Relaxed structures: Rb2KNbO4

One point defect at a time was put into Rb2KNbO4: K vacancy; K-on-Rb antisite. The perfect cell has 40 atoms. Its lattice was held, and the atoms relaxed.

Rb2KNbO4 (I-42m), relaxed in r2SCAN:
{"group": "I-42m", "cell": {"a": 5.697, "c": 11.569}, "sites": [["K", "2a", 0, 0, 0], ["Nb", "2b", 0, 0, 0.5], ["O", "8i", 0.1885, 0.1885, 0.4073], ["Rb", "4d", 0, 0.5, 0.25]]}

Rb2KNbO4 (I-42m), relaxed in r2SCAN+D3(BJ):
{"group": "I-42m", "cell": {"a": 5.653, "c": 11.548}, "sites": [["K", "2a", 0, 0, 0], ["Nb", "2b", 0, 0, 0.5], ["O", "8i", 0.1897, 0.1897, 0.4072], ["Rb", "4d", 0, 0.5, 0.25]]}

A neutral K vacancy in Rb2KNbO4 (I-42m), 40-atom cell, spin-polarized, relaxed in r2SCAN:
{"group": "I-4", "cell": {"a": 12.739, "c": 11.569}, "sites": [["K", "8g", 0.1271, 0.2823, 0.5147], ["Nb", "2b", 0, 0, 0.5], ["Nb", "8g", 0.0995, 0.3263, 0.999], ["O", "8g", 0.0249, 0.665, 0.914], ["O", "8g", 0.0435, 0.637, 0.4434], ["O", "8g", 0.0613, 0.1, 0.5956], ["O", "8g", 0.0867, 0.2457, 0.1314], ["O", "8g", 0.2032, 0.2765, 0.9001], ["Rb", "2c", 0, 0.5, 0.25], ["Rb", "2d", 0, 0.5, 0.75], ["Rb", "8g", 0.0866, 0.8144, 0.7508], ["Rb", "8g", 0.1032, 0.7734, 0.2498]]}

A neutral K vacancy in Rb2KNbO4 (I-42m), 40-atom cell, spin-polarized, relaxed in PBEsol:
{"group": "I-4", "cell": {"a": 12.691, "c": 11.443}, "sites": [["K", "8g", 0.1206, 0.2868, 0.5089], ["Nb", "2b", 0, 0, 0.5], ["Nb", "8g", 0.1005, 0.3219, 0.0007], ["O", "8g", 0.0222, 0.6611, 0.913], ["O", "8g", 0.0518, 0.6406, 0.4316], ["O", "8g", 0.0525, 0.106, 0.5954], ["O", "8g", 0.0803, 0.2333, 0.1267], ["O", "8g", 0.2061, 0.2735, 0.9018], ["Rb", "2c", 0, 0.5, 0.25], ["Rb", "2d", 0, 0.5, 0.75], ["Rb", "8g", 0.0889, 0.8086, 0.753], ["Rb", "8g", 0.1022, 0.7838, 0.2488]]}

A neutral K vacancy in Rb2KNbO4 (I-42m), 40-atom cell, spin-polarized, relaxed in r2SCAN+D3(BJ):
{"group": "I-4", "cell": {"a": 12.641, "c": 11.548}, "sites": [["K", "8g", 0.1291, 0.2809, 0.5172], ["Nb", "2b", 0, 0, 0.5], ["Nb", "8g", 0.0996, 0.3279, 0.9977], ["O", "8g", 0.026, 0.6656, 0.913], ["O", "8g", 0.0406, 0.6358, 0.4448], ["O", "8g", 0.0658, 0.0975, 0.5963], ["O", "8g", 0.0883, 0.247, 0.1308], ["O", "8g", 0.2039, 0.2788, 0.898], ["Rb", "2c", 0, 0.5, 0.25], ["Rb", "2d", 0, 0.5, 0.75], ["Rb", "8g", 0.0844, 0.8176, 0.7511], ["Rb", "8g", 0.1037, 0.7696, 0.2486]]}

A neutral K-on-Rb antisite in Rb2KNbO4 (I-42m), 40-atom cell, relaxed in r2SCAN:
{"group": "I-4", "cell": {"a": 12.739, "c": 11.569}, "sites": [["K", "2b", 0, 0, 0.5], ["K", "2d", 0, 0.5, 0.75], ["K", "8g", 0.0984, 0.2997, 0.9965], ["Nb", "2a", 0, 0, 0], ["Nb", "8g", 0.0978, 0.3017, 0.5036], ["O", "8g", 0.0147, 0.6612, 0.4096], ["O", "8g", 0.039, 0.1128, 0.0927], ["O", "8g", 0.0607, 0.1863, 0.5931], ["O", "8g", 0.0865, 0.6318, 0.8998], ["O", "8g", 0.2124, 0.2672, 0.4116], ["Rb", "2c", 0, 0.5, 0.25], ["Rb", "8g", 0.099, 0.8001, 0.2507], ["Rb", "8g", 0.1036, 0.7989, 0.7479]]}

A neutral K-on-Rb antisite in Rb2KNbO4 (I-42m), 40-atom cell, relaxed in PBEsol:
{"group": "I-4", "cell": {"a": 12.691, "c": 11.443}, "sites": [["K", "2b", 0, 0, 0.5], ["K", "2d", 0, 0.5, 0.75], ["K", "8g", 0.0986, 0.2997, 0.9969], ["Nb", "2a", 0, 0, 0], ["Nb", "8g", 0.0978, 0.3016, 0.5032], ["O", "8g", 0.0151, 0.6611, 0.4084], ["O", "8g", 0.0388, 0.1133, 0.0936], ["O", "8g", 0.0605, 0.186, 0.5938], ["O", "8g", 0.086, 0.6323, 0.8996], ["O", "8g", 0.2129, 0.2666, 0.4104], ["Rb", "2c", 0, 0.5, 0.25], ["Rb", "8g", 0.0994, 0.8003, 0.2507], ["Rb", "8g", 0.1033, 0.799, 0.7483]]}

A neutral K-on-Rb antisite in Rb2KNbO4 (I-42m), 40-atom cell, relaxed in r2SCAN+D3(BJ):
{"group": "I-4", "cell": {"a": 12.641, "c": 11.548}, "sites": [["K", "2b", 0, 0, 0.5], ["K", "2d", 0, 0.5, 0.75], ["K", "8g", 0.0982, 0.2995, 0.9961], ["Nb", "2a", 0, 0, 0], ["Nb", "8g", 0.0977, 0.3019, 0.5037], ["O", "8g", 0.0156, 0.6608, 0.4096], ["O", "8g", 0.0393, 0.1134, 0.0929], ["O", "8g", 0.0605, 0.1856, 0.5932], ["O", "8g", 0.0857, 0.6319, 0.8994], ["O", "8g", 0.2131, 0.2674, 0.4114], ["Rb", "2c", 0, 0.5, 0.25], ["Rb", "8g", 0.0989, 0.8001, 0.2508], ["Rb", "8g", 0.1039, 0.7989, 0.7478]]}
